Relaxed structures from a DFT study of these cases:
- Mo(C6H6)2 adsorbed on a full inhibitor layer of acetylacetone (enol) (bound by Hacac → C5H7O2* + ½ H2; 3.3 per nm²) on bare Mo(110)
- the reaction [C5H7O2]* + Mo(C6H6)2 → [C5H7O2]Mo(C6H6)* + C6H6 at a full inhibitor layer of acetylacetone (enol) (bound by Hacac → C5H7O2* + ½ H2; 3.3 per nm²) on bare Mo(110)
- the reaction Mo(C6H6)2 → C12H11Mo* + H* (by C-H scission) at a full inhibitor layer of acetylacetone (enol) (bound by Hacac → C5H7O2* + ½ H2; 3.3 per nm²) on bare Mo(110)
- Mo(C6H6)2 adsorbed on a full inhibitor layer of acetylacetone (enol) (bound by Hacac → C5H7O2* + ½ H2; 3.3 per nm²), less one molecule per cell, on bare Mo(110)
- the reaction Mo(C6H6)2 → C12H11Mo* + H* (by C-H scission) at a full inhibitor layer of acetylacetone (enol) (bound by Hacac → C5H7O2* + ½ H2; 3.3 per nm²), less one molecule per cell, on bare Mo(110)
- the reaction [C5H7O2]* + Mo(C6H6)2 → [C5H7O2]Mo(C6H6)* + C6H6 at a full inhibitor layer of acetylacetone (enol) (bound by Hacac → C5H7O2* + ½ H2; 3.3 per nm²), less one molecule per cell, on bare Mo(110)

They can include metastable forms and reference structures, such as a clean host or a free molecule. Learned potentials proposed many of the starting structures, and made any amorphous part.

A slab (C25H35Mo88O10), relaxed in r2SCAN+rVV10 with the first 44 atoms held:
158
Lattice="12.9631 0 0 -6.1003 11.8623 0 0 0 25" pbc="T T F"
Mo 6.482 0 6
Mo 9.15 0.539 6
Mo 11.819 1.078 6
Mo 1.525 1.618 6
Mo 4.194 2.157 6
Mo 6.863 2.696 6
Mo 9.532 3.235 6
Mo -0.762 3.774 6
Mo 1.906 4.314 6
Mo 4.575 4.853 6
Mo 7.244 5.392 6
Mo -3.05 5.931 6
Mo -0.381 6.47 6
Mo 2.288 7.01 6
Mo 4.957 7.549 6
Mo 7.625 8.088 6
Mo -2.669 8.627 6
Mo 0 9.166 6
Mo 2.669 9.706 6
Mo 5.338 10.245 6
Mo -4.957 10.784 6
Mo -2.288 11.323 6
Mo 0 0 8.223
Mo 2.669 0.539 8.223
Mo 5.338 1.078 8.223
Mo 8.007 1.618 8.223
Mo 10.676 2.157 8.223
Mo 0.381 2.696 8.223
Mo 3.05 3.235 8.223
Mo 5.719 3.774 8.223
Mo 8.388 4.314 8.223
Mo -1.906 4.853 8.223
Mo 0.763 5.392 8.223
Mo 3.431 5.931 8.223
Mo 6.1 6.47 8.223
Mo 8.769 7.01 8.223
Mo -1.525 7.549 8.223
Mo 1.144 8.088 8.223
Mo 3.813 8.627 8.223
Mo 6.482 9.166 8.223
Mo -3.813 9.706 8.223
Mo -1.144 10.245 8.223
Mo 1.525 10.784 8.223
Mo 4.194 11.323 8.223
Mo 9.135 0.519 10.437
Mo 11.819 1.078 10.417
Mo 6.842 2.65 10.409
Mo 9.51 3.262 10.444
Mo -0.761 3.773 10.449
Mo 1.894 4.356 10.409
Mo 2.306 7.037 10.448
Mo 4.973 7.547 10.439
Mo 7.649 8.074 10.372
Mo -2.667 8.619 10.429
Mo 1.548 1.609 10.459
Mo 4.206 2.153 10.502
Mo 4.571 4.853 10.506
Mo 7.243 5.382 10.451
Mo -3.034 5.937 10.48
Mo -0.39 6.488 10.48
Mo 0.007 9.191 10.48
Mo 2.688 9.71 10.506
Mo 5.356 10.26 10.463
Mo -4.95 10.795 10.496
Mo -2.279 11.307 10.463
Mo 0.391 11.856 10.474
Mo 0.817 5.457 12.536
Mo -0.036 0.112 12.623
Mo 5.268 1.074 12.634
Mo 10.705 2.147 12.559
Mo 0.378 2.813 12.593
Mo 8.281 4.26 12.561
Mo 6.133 6.566 12.613
Mo 8.817 6.992 12.623
Mo 3.824 8.667 12.586
Mo 6.483 9.064 12.595
Mo -3.842 9.72 12.606
Mo -1.144 10.213 12.645
Mo 2.586 0.586 12.711
Mo 8.073 1.621 12.677
Mo 2.894 3.23 12.653
Mo 5.86 3.706 12.748
Mo 3.479 5.895 12.659
Mo -1.45 7.593 12.662
Mo 1.156 8.038 12.682
Mo 4.221 11.388 12.678
Mo -1.845 4.935 12.793
Mo 1.41 10.859 12.821
O 9.305 5.392 14.002
O 2.289 9.216 14.012
O -1.298 3.21 14.105
O 8.82 0.098 14.211
O 5.72 11.172 14.197
O 1.37 0.221 14.342
O 5.127 2.372 14.278
O 4.954 6.315 14.251
O -0.071 10.882 14.444
C 3.791 4.299 14.497
C 5.167 4.929 14.526
C 7.617 9.724 14.533
C 9.431 2.412 14.602
C 3.826 2.83 14.623
C -3.205 6.62 14.627
C 6.162 9.916 14.602
C -4.308 10.768 14.555
C 10.868 2.179 14.68
C -1.734 6.405 14.698
C 8.47 1.339 14.784
H -1.094 7.316 14.802
C 1.583 8.352 14.933
H 9.068 3.365 14.988
H 0.787 5.73 15.128
H 7.909 8.859 15.111
H 3.071 4.768 15.178
H 3.397 7.186 15.198
H -2.468 11.282 15.457
H -0.43 1.231 15.648
C 0.004 10.224 15.629
C -1.286 5.395 15.689
H 7.92 7.044 15.69
H -2.93 9.619 15.709
H 4.355 9.584 15.67
C -3.314 10.638 15.665
H 6.589 0.974 15.752
H 0.395 4.107 15.775
C 5.913 4.771 15.833
H 6.931 5.156 15.763
C 2.565 7.577 15.776
C 0.649 9.05 15.793
C 5.422 9.401 15.8
H 3.201 1.174 15.866
C 11.499 1.515 15.854
C 3.279 2.254 15.895
C 0.193 5.175 15.862
C 8.987 6.918 15.885
H 5.576 8.329 15.931
C 7.593 1.304 15.985
H 10.943 0.62 16.131
H 2.275 2.644 16.073
H 5.965 3.722 16.113
H 2.078 6.748 16.28
H -3.596 7.828 16.349
H 7.543 2.304 16.413
O -2.07 4.737 16.363
H 5.384 5.321 16.625
H 9.125 6.096 16.592
H 2.972 8.227 16.559
H -3.748 10.905 16.639
H -1.051 11.841 16.625
H 8.033 0.639 16.737
H 11.471 2.227 16.687
H 3.918 2.542 16.74
H 5.75 9.924 16.708
H 0.576 8.629 16.794
H 0.483 5.489 16.869
C -0.563 10.9 16.856
H -1.284 10.252 17.357
H 0.236 11.111 17.569

A slab (C31H41Mo89O10), relaxed in r2SCAN+rVV10 with the first 44 atoms held:
171
Lattice="12.9631 0 0 -6.1003 11.8623 0 0 0 30" pbc="T T F"
Mo 6.482 0 6
Mo 9.15 0.539 6
Mo 11.819 1.078 6
Mo 1.525 1.618 6
Mo 4.194 2.157 6
Mo 6.863 2.696 6
Mo 9.532 3.235 6
Mo -0.762 3.774 6
Mo 1.906 4.314 6
Mo 4.575 4.853 6
Mo 7.244 5.392 6
Mo -3.05 5.931 6
Mo -0.381 6.47 6
Mo 2.288 7.01 6
Mo 4.957 7.549 6
Mo 7.625 8.088 6
Mo -2.669 8.627 6
Mo 0 9.166 6
Mo 2.669 9.706 6
Mo 5.338 10.245 6
Mo -4.957 10.784 6
Mo -2.288 11.323 6
Mo 0 0 8.223
Mo 2.669 0.539 8.223
Mo 5.338 1.078 8.223
Mo 8.007 1.618 8.223
Mo 10.676 2.157 8.223
Mo 0.381 2.696 8.223
Mo 3.05 3.235 8.223
Mo 5.719 3.774 8.223
Mo 8.388 4.314 8.223
Mo -1.906 4.853 8.223
Mo 0.763 5.392 8.223
Mo 3.431 5.931 8.223
Mo 6.1 6.47 8.223
Mo 8.769 7.01 8.223
Mo -1.525 7.549 8.223
Mo 1.144 8.088 8.223
Mo 3.813 8.627 8.223
Mo 6.482 9.166 8.223
Mo -3.813 9.706 8.223
Mo -1.144 10.245 8.223
Mo 1.525 10.784 8.223
Mo 4.194 11.323 8.223
Mo 9.135 0.52 10.436
Mo 11.819 1.074 10.414
Mo 6.84 2.652 10.41
Mo 9.509 3.263 10.441
Mo -0.759 3.774 10.449
Mo 1.894 4.357 10.407
Mo 4.974 7.546 10.437
Mo 7.65 8.072 10.375
Mo -2.664 8.617 10.432
Mo 1.55 1.608 10.456
Mo 4.205 2.155 10.504
Mo 4.572 4.854 10.506
Mo 7.243 5.382 10.453
Mo -3.03 5.939 10.48
Mo -0.384 6.491 10.482
Mo 2.305 7.034 10.452
Mo 0.007 9.189 10.486
Mo 2.687 9.709 10.504
Mo 5.355 10.257 10.462
Mo -4.95 10.793 10.495
Mo -2.277 11.309 10.464
Mo 0.39 11.86 10.469
Mo 10.706 2.145 12.548
Mo -0.037 0.111 12.618
Mo 5.27 1.079 12.646
Mo 0.38 2.804 12.579
Mo 2.895 3.233 12.648
Mo 8.277 4.266 12.563
Mo 0.82 5.461 12.552
Mo 6.133 6.565 12.618
Mo 8.823 6.984 12.624
Mo 3.821 8.664 12.585
Mo 6.48 9.062 12.594
Mo -3.844 9.717 12.605
Mo -1.149 10.217 12.63
Mo 2.583 0.583 12.71
Mo 8.07 1.632 12.67
Mo 3.482 5.899 12.657
Mo -1.453 7.582 12.693
Mo 1.151 8.054 12.693
Mo 4.217 11.383 12.674
Mo 5.854 3.709 12.757
Mo -1.842 4.95 12.769
Mo 1.412 10.879 12.808
O 9.351 5.368 14.007
O 2.291 9.249 14.002
O -1.299 3.222 14.084
O 8.819 0.103 14.215
O 5.715 11.183 14.195
O 1.37 0.226 14.344
O 5.105 2.376 14.291
O 4.948 6.322 14.259
O -0.094 10.953 14.408
C 3.773 4.309 14.498
C 5.15 4.932 14.532
C 7.612 9.731 14.523
C 9.441 2.418 14.583
C 3.803 2.84 14.625
C -3.209 6.608 14.634
C 6.155 9.924 14.593
C -4.309 10.772 14.553
C 10.876 2.184 14.661
C -1.73 6.48 14.749
C 8.475 1.352 14.772
H -1.195 7.466 14.827
C 1.561 8.427 14.944
H 9.076 3.373 14.96
H 0.792 5.871 15.001
H 7.897 8.869 15.106
H 0.331 4.161 15.24
H 3.051 4.78 15.176
H 3.327 7.185 15.211
H 7.838 7.002 15.55
H -2.482 11.289 15.479
H -0.415 1.233 15.614
C 0.007 10.34 15.617
C 0.27 5.166 15.668
H -2.932 9.62 15.709
H 4.354 9.605 15.675
C -3.325 10.637 15.671
H 6.589 1.06 15.751
C 11.515 1.511 15.825
C 5.884 4.766 15.847
H 6.911 5.122 15.78
C -1.17 5.582 15.798
C 8.891 6.912 15.826
C 2.522 7.628 15.791
C 0.669 9.182 15.807
C 5.421 9.41 15.797
H 3.144 1.191 15.864
C 3.236 2.27 15.892
H 5.563 8.336 15.921
C 7.606 1.345 15.978
H 10.963 0.61 16.092
H 2.235 2.673 16.056
H 5.906 3.717 16.134
O -2.013 4.637 16.303
H 2.001 6.831 16.315
H -3.747 7.835 16.305
H 7.593 2.347 16.408
H 5.074 0.136 16.56
H 0.811 5.153 16.617
H 5.363 5.336 16.631
H 8.953 6.113 16.583
H 2.969 8.272 16.557
H -3.77 10.893 16.645
H 8.023 0.661 16.727
H 11.494 2.205 16.674
H 3.869 2.553 16.745
H 5.761 9.927 16.704
H 0.64 8.82 16.831
C -0.567 11.05 16.823
H -1.322 10.442 17.321
H 0.218 11.252 17.552
H -1.574 8.453 17.698
Mo -1.922 5.569 17.948
H 0.531 7.152 18.07
C -1.558 7.658 18.432
C -0.357 6.915 18.641
H -3.689 7.796 18.899
C -2.766 7.263 19.08
C -0.358 5.748 19.46
H 0.539 5.156 19.579
C -2.741 6.156 19.976
C -1.561 5.39 20.146
H 9.292 5.801 20.401
H -1.597 4.467 20.708

A slab (C32H40Mo89O8), relaxed in r2SCAN+rVV10 with the first 44 atoms held:
169
Lattice="12.9631 0 0 -6.1003 11.8623 0 0 0 27.5" pbc="T T F"
Mo 6.482 0 6
Mo 9.15 0.539 6
Mo 11.819 1.078 6
Mo 1.525 1.618 6
Mo 4.194 2.157 6
Mo 6.863 2.696 6
Mo 9.532 3.235 6
Mo -0.762 3.774 6
Mo 1.906 4.314 6
Mo 4.575 4.853 6
Mo 7.244 5.392 6
Mo -3.05 5.931 6
Mo -0.381 6.47 6
Mo 2.288 7.01 6
Mo 4.957 7.549 6
Mo 7.625 8.088 6
Mo -2.669 8.627 6
Mo 0 9.166 6
Mo 2.669 9.706 6
Mo 5.338 10.245 6
Mo -4.957 10.784 6
Mo -2.288 11.323 6
Mo 0 0 8.223
Mo 2.669 0.539 8.223
Mo 5.338 1.078 8.223
Mo 8.007 1.618 8.223
Mo 10.676 2.157 8.223
Mo 0.381 2.696 8.223
Mo 3.05 3.235 8.223
Mo 5.719 3.774 8.223
Mo 8.388 4.314 8.223
Mo -1.906 4.853 8.223
Mo 0.763 5.392 8.223
Mo 3.431 5.931 8.223
Mo 6.1 6.47 8.223
Mo 8.769 7.01 8.223
Mo -1.525 7.549 8.223
Mo 1.144 8.088 8.223
Mo 3.813 8.627 8.223
Mo 6.482 9.166 8.223
Mo -3.813 9.706 8.223
Mo -1.144 10.245 8.223
Mo 1.525 10.784 8.223
Mo 4.194 11.323 8.223
Mo 9.156 0.515 10.424
Mo 11.816 1.067 10.438
Mo 6.862 2.676 10.436
Mo 9.525 3.265 10.45
Mo -0.751 3.766 10.441
Mo 1.893 4.338 10.381
Mo 7.261 5.388 10.449
Mo 7.628 8.065 10.423
Mo -2.69 8.634 10.388
Mo -2.264 11.324 10.445
Mo 1.555 1.608 10.46
Mo 4.212 2.156 10.504
Mo 4.586 4.857 10.505
Mo -3.037 5.943 10.49
Mo -0.389 6.484 10.498
Mo 2.272 7.01 10.457
Mo 4.97 7.547 10.462
Mo -0.006 9.167 10.476
Mo 2.675 9.703 10.492
Mo 5.359 10.251 10.457
Mo -4.959 10.805 10.497
Mo 0.403 11.858 10.463
Mo 0.003 0.074 12.614
Mo 8.055 1.615 12.648
Mo 10.692 2.114 12.573
Mo 0.404 2.787 12.574
Mo 2.907 3.269 12.648
Mo 8.36 4.308 12.609
Mo 3.457 5.894 12.619
Mo 8.824 6.944 12.644
Mo 3.749 8.593 12.553
Mo 6.536 9.083 12.647
Mo -3.8 9.751 12.575
Mo -1.125 10.331 12.6
Mo 1.472 10.763 12.639
Mo 2.61 0.556 12.744
Mo 5.26 1.095 12.661
Mo 5.89 3.777 12.726
Mo 0.745 5.449 12.659
Mo 6.13 6.486 12.709
Mo -1.603 7.718 12.653
Mo 1.146 8.12 12.686
Mo 4.191 11.313 12.677
Mo -1.694 4.835 12.777
O 9.691 5.453 14.092
O 5.803 10.862 14.065
O 8.732 0.011 14.162
O -1.387 3.127 14.196
O 5.155 2.5 14.266
O 4.754 6.54 14.253
O 0.841 6.592 14.325
O 1.411 0.242 14.399
C 3.767 4.419 14.468
C 5.086 5.172 14.52
C 9.31 2.33 14.617
C 3.859 2.954 14.621
C -0.425 5.965 14.617
C -2.909 6.719 14.643
C 7.832 9.707 14.579
C -4.165 10.824 14.584
C 8.341 1.243 14.738
C 10.753 2.086 14.693
C -1.473 7.016 14.705
C 6.377 9.747 14.683
H 8.931 3.278 15.017
H 3.015 4.865 15.132
H 8.208 8.856 15.126
H -1.237 7.81 15.424
H -2.264 11.371 15.466
H 12.402 1.049 15.59
H 1.585 8.373 15.556
H 4.572 9.085 15.606
H 6.605 0.404 15.658
H 0.462 4.3 15.703
H 8.171 6.976 15.699
H -2.733 9.703 15.699
C -3.119 10.723 15.671
C 11.363 1.303 15.807
C 5.818 5.06 15.84
H 6.742 5.636 15.827
C 7.377 1.148 15.872
H 3.336 1.292 15.889
C 3.334 2.375 15.901
C -0.258 5.107 15.858
C 9.245 6.973 15.892
C 5.63 9.207 15.851
H 10.804 0.381 15.976
H 6.884 2.108 16.016
H 6.067 4.021 16.049
H 2.306 2.701 16.065
H -1.21 4.656 16.143
H 6.015 8.226 16.13
H -3.44 7.91 16.374
H 2.08 10.635 16.437
C 2.131 8.48 16.486
H 5.177 5.441 16.647
H 9.457 6.163 16.602
H 11.331 1.898 16.729
H 3.949 2.717 16.746
H 0.092 5.747 16.678
H 5.706 9.877 16.717
H -3.54 10.972 16.655
H 7.889 0.88 16.806
H 2.343 6.348 16.79
C 2.406 9.769 16.995
C 2.56 7.331 17.19
H -1.325 9.795 17.557
H -1.324 7.296 17.672
C 3.106 9.915 18.217
C 3.26 7.473 18.413
C -0.881 9.29 18.407
C -0.876 7.875 18.47
Mo 1.281 8.609 18.602
H 3.309 10.903 18.615
C 3.532 8.765 18.928
H 3.579 6.594 18.961
C -0.267 10.047 19.437
H -0.25 11.128 19.376
H -0.223 6.13 19.586
C -0.25 7.213 19.556
H 4.06 8.873 19.868
C 0.354 9.386 20.526
C 0.366 7.969 20.584
H 0.845 9.964 21.3
H 0.865 7.466 21.403

A slab (C32H40Mo89O8), relaxed in r2SCAN+rVV10 with the first 44 atoms held:
169
Lattice="12.9631 0 0 -6.1003 11.8623 0 0 0 27.5" pbc="T T F"
Mo 6.482 0 6
Mo 9.15 0.539 6
Mo 11.819 1.078 6
Mo 1.525 1.618 6
Mo 4.194 2.157 6
Mo 6.863 2.696 6
Mo 9.532 3.235 6
Mo -0.762 3.774 6
Mo 1.906 4.314 6
Mo 4.575 4.853 6
Mo 7.244 5.392 6
Mo -3.05 5.931 6
Mo -0.381 6.47 6
Mo 2.288 7.01 6
Mo 4.957 7.549 6
Mo 7.625 8.088 6
Mo -2.669 8.627 6
Mo 0 9.166 6
Mo 2.669 9.706 6
Mo 5.338 10.245 6
Mo -4.957 10.784 6
Mo -2.288 11.323 6
Mo 0 0 8.223
Mo 2.669 0.539 8.223
Mo 5.338 1.078 8.223
Mo 8.007 1.618 8.223
Mo 10.676 2.157 8.223
Mo 0.381 2.696 8.223
Mo 3.05 3.235 8.223
Mo 5.719 3.774 8.223
Mo 8.388 4.314 8.223
Mo -1.906 4.853 8.223
Mo 0.763 5.392 8.223
Mo 3.431 5.931 8.223
Mo 6.1 6.47 8.223
Mo 8.769 7.01 8.223
Mo -1.525 7.549 8.223
Mo 1.144 8.088 8.223
Mo 3.813 8.627 8.223
Mo 6.482 9.166 8.223
Mo -3.813 9.706 8.223
Mo -1.144 10.245 8.223
Mo 1.525 10.784 8.223
Mo 4.194 11.323 8.223
Mo 9.156 0.516 10.425
Mo 11.816 1.069 10.44
Mo 6.863 2.675 10.433
Mo -0.752 3.765 10.443
Mo 1.893 4.338 10.383
Mo 7.63 8.067 10.42
Mo -2.69 8.634 10.387
Mo -2.264 11.325 10.445
Mo 1.555 1.608 10.461
Mo 4.213 2.157 10.504
Mo 9.525 3.265 10.451
Mo 4.584 4.857 10.508
Mo 7.259 5.387 10.452
Mo -3.038 5.941 10.489
Mo -0.39 6.484 10.498
Mo 2.272 7.01 10.458
Mo 4.97 7.546 10.462
Mo -0.006 9.167 10.473
Mo 2.676 9.703 10.49
Mo 5.36 10.252 10.456
Mo -4.959 10.806 10.497
Mo 0.403 11.858 10.46
Mo 3.74 8.593 12.55
Mo 0.007 0.071 12.615
Mo 8.056 1.615 12.649
Mo 10.691 2.114 12.577
Mo 0.402 2.787 12.577
Mo 8.357 4.304 12.609
Mo 3.461 5.892 12.63
Mo 8.83 6.945 12.644
Mo -1.602 7.717 12.644
Mo 6.533 9.078 12.648
Mo -3.797 9.749 12.574
Mo -1.124 10.33 12.601
Mo 1.472 10.76 12.634
Mo 2.61 0.56 12.742
Mo 5.263 1.093 12.66
Mo 2.903 3.268 12.651
Mo 5.89 3.774 12.733
Mo 0.745 5.447 12.658
Mo 6.128 6.505 12.7
Mo 1.146 8.123 12.687
Mo 4.196 11.315 12.676
Mo -1.697 4.836 12.78
O 9.683 5.452 14.09
O 5.806 10.853 14.063
O -1.396 3.128 14.206
O 2.64 11.857 14.151
O 5.148 2.485 14.268
O 4.774 6.507 14.263
O 0.83 6.609 14.313
O 1.418 0.228 14.399
C 3.762 4.402 14.481
C 5.092 5.134 14.521
C 9.305 2.312 14.63
C 3.85 2.936 14.623
C -0.43 5.972 14.616
C -2.92 6.715 14.648
C 7.833 9.697 14.587
C -4.161 10.808 14.586
C 8.342 1.218 14.739
C 10.75 2.079 14.698
C -1.485 7.017 14.698
C 6.38 9.74 14.685
H 8.919 3.255 15.035
H 8.206 8.843 15.13
H 3.019 4.854 15.153
H -1.249 7.822 15.405
H -2.254 11.35 15.459
H 6.581 0.376 15.606
H 12.409 1.048 15.584
H 4.569 9.057 15.575
H 0.478 4.323 15.709
H 8.164 6.952 15.715
H -2.732 9.687 15.712
C -3.113 10.708 15.672
C 11.368 1.293 15.805
C 5.838 5.01 15.832
H 6.786 5.544 15.798
H 1.821 7.697 15.833
C 5.621 9.188 15.839
C 7.374 1.083 15.865
H 3.335 1.268 15.887
C 3.326 2.351 15.901
C -0.242 5.13 15.865
C 9.239 6.961 15.902
H 10.817 0.366 15.97
H 1.93 10.177 16.032
H 6.912 2.046 16.075
H 2.295 2.669 16.062
H 6.045 3.963 16.053
H 6.012 8.21 16.119
H -1.189 4.681 16.17
H -3.455 7.902 16.379
H 5.225 5.429 16.643
H 9.465 6.155 16.613
H 11.335 1.883 16.731
H 3.936 2.696 16.748
H 0.12 5.781 16.672
C 2.285 8.149 16.701
H 5.676 9.855 16.709
H -3.53 10.971 16.654
H 7.878 0.733 16.775
C 2.343 9.558 16.822
H 2.764 6.249 17.63
H -1.294 7.588 17.576
H -1.203 10.091 17.601
C 2.825 7.328 17.72
C 2.951 10.146 17.959
H 2.996 11.224 18.058
C -0.859 8.108 18.421
C -0.811 9.525 18.437
Mo 1.31 8.747 18.682
C 3.429 7.913 18.861
C 3.494 9.324 18.978
H -0.323 6.281 19.465
C -0.307 7.364 19.494
C -0.213 10.199 19.532
H -0.155 11.281 19.533
H 3.835 7.286 19.645
H 3.95 9.774 19.851
C 0.291 8.039 20.588
C 0.337 9.456 20.607
H 0.733 7.472 21.399
H 0.812 9.971 21.433

A slab (C32H40Mo89O8), relaxed in r2SCAN+rVV10 with the first 44 atoms held:
169
Lattice="12.9631 0 0 -6.1003 11.8623 0 0 0 27.5" pbc="T T F"
Mo 6.482 0 6
Mo 9.15 0.539 6
Mo 11.819 1.078 6
Mo 1.525 1.618 6
Mo 4.194 2.157 6
Mo 6.863 2.696 6
Mo 9.532 3.235 6
Mo -0.762 3.774 6
Mo 1.906 4.314 6
Mo 4.575 4.853 6
Mo 7.244 5.392 6
Mo -3.05 5.931 6
Mo -0.381 6.47 6
Mo 2.288 7.01 6
Mo 4.957 7.549 6
Mo 7.625 8.088 6
Mo -2.669 8.627 6
Mo 0 9.166 6
Mo 2.669 9.706 6
Mo 5.338 10.245 6
Mo -4.957 10.784 6
Mo -2.288 11.323 6
Mo 0 0 8.223
Mo 2.669 0.539 8.223
Mo 5.338 1.078 8.223
Mo 8.007 1.618 8.223
Mo 10.676 2.157 8.223
Mo 0.381 2.696 8.223
Mo 3.05 3.235 8.223
Mo 5.719 3.774 8.223
Mo 8.388 4.314 8.223
Mo -1.906 4.853 8.223
Mo 0.763 5.392 8.223
Mo 3.431 5.931 8.223
Mo 6.1 6.47 8.223
Mo 8.769 7.01 8.223
Mo -1.525 7.549 8.223
Mo 1.144 8.088 8.223
Mo 3.813 8.627 8.223
Mo 6.482 9.166 8.223
Mo -3.813 9.706 8.223
Mo -1.144 10.245 8.223
Mo 1.525 10.784 8.223
Mo 4.194 11.323 8.223
Mo 9.148 0.506 10.434
Mo 11.816 1.061 10.428
Mo 6.857 2.672 10.432
Mo 9.516 3.264 10.442
Mo -0.752 3.766 10.438
Mo 1.893 4.335 10.377
Mo 7.256 5.389 10.442
Mo 2.296 6.995 10.422
Mo 7.63 8.073 10.414
Mo -2.679 8.638 10.394
Mo -2.26 11.331 10.447
Mo 6.505 0.003 10.486
Mo 1.556 1.609 10.455
Mo 4.209 2.161 10.503
Mo 4.589 4.852 10.508
Mo -3.038 5.947 10.478
Mo -0.393 6.477 10.482
Mo 4.978 7.554 10.465
Mo -0.008 9.194 10.476
Mo 2.673 9.697 10.52
Mo 5.344 10.243 10.478
Mo -4.957 10.803 10.496
Mo 10.702 2.12 12.546
Mo -0.016 0.079 12.608
Mo 0.404 2.788 12.568
Mo 8.344 4.316 12.586
Mo 3.443 5.904 12.594
Mo 8.819 6.946 12.619
Mo 1.141 8.074 12.62
Mo 6.54 9.077 12.635
Mo -3.782 9.752 12.563
Mo 2.614 0.546 12.73
Mo 5.261 1.087 12.66
Mo 8.072 1.622 12.669
Mo 2.892 3.285 12.651
Mo 5.881 3.795 12.726
Mo 0.753 5.449 12.651
Mo 6.131 6.516 12.687
Mo -1.594 7.72 12.655
Mo 3.701 8.642 12.658
Mo -1.094 10.322 12.669
Mo 4.168 11.31 12.695
Mo -1.701 4.853 12.756
Mo 1.444 10.788 12.79
O 9.625 5.421 14.049
O -1.279 3.135 14.115
O 5.806 10.89 14.096
O 5.066 2.528 14.227
O 4.751 6.556 14.22
O 8.675 0.196 14.27
O 1.407 0.263 14.381
O 0.778 6.619 14.36
C 3.712 4.458 14.481
C 5.048 5.177 14.508
C 7.863 9.728 14.542
C 9.428 2.46 14.584
C 3.786 2.996 14.627
C -0.508 5.925 14.602
C -2.998 6.663 14.637
C -4.149 10.856 14.564
C 10.842 2.127 14.659
C -1.575 6.951 14.692
C 6.415 9.769 14.661
C 8.381 1.473 14.77
H 9.126 3.453 14.925
Mo 1.193 8.745 15.021
H 2.969 4.921 15.146
H 8.245 8.878 15.085
H -1.361 7.753 15.397
H 4.679 8.928 15.483
H -2.271 11.413 15.486
H -0.491 1.08 15.576
H 6.438 1.225 15.709
H 0.437 4.292 15.695
H 8.081 6.939 15.682
H -2.743 9.743 15.714
C -3.128 10.763 15.674
H 3.088 1.322 15.799
C 11.443 1.371 15.795
C -0.336 5.053 15.832
H 6.764 5.458 15.821
C 5.693 9.156 15.801
C 7.401 1.707 15.872
C 3.267 2.385 15.892
H 7.22 2.78 15.899
C 5.739 5.088 15.854
C 9.153 6.913 15.884
H 10.861 0.473 16.002
H -1.274 4.543 16.055
H 6.166 8.217 16.088
H 3.375 10.474 16.117
H 2.318 2.855 16.157
H 5.758 4.055 16.197
H 1.124 11.496 16.214
H -3.516 7.846 16.365
C 2.524 9.875 16.402
C 1.244 10.472 16.477
H 5.169 5.681 16.583
H 9.349 6.1 16.595
H -3.575 11.016 16.646
H 11.436 1.998 16.697
H 3.981 2.55 16.711
H -0.075 5.673 16.692
H 3.624 7.99 16.7
C 2.667 8.487 16.724
H 5.662 9.822 16.674
H 7.813 1.415 16.846
C 0.095 9.701 16.774
H -0.877 10.171 16.795
C 1.529 7.743 17.08
C 0.24 8.328 17.09
H 1.641 6.681 17.254
H -0.622 7.727 17.348
H 3.767 4.22 18.234
H 1.412 3.477 18.386
C 3.05 4.807 18.794
C 1.725 4.391 18.878
C 3.452 5.979 19.425
H 4.484 6.304 19.355
C 0.803 5.15 19.591
H -0.23 4.828 19.654
C 2.53 6.738 20.137
C 1.205 6.323 20.219
H 2.841 7.657 20.618
H 0.486 6.92 20.766
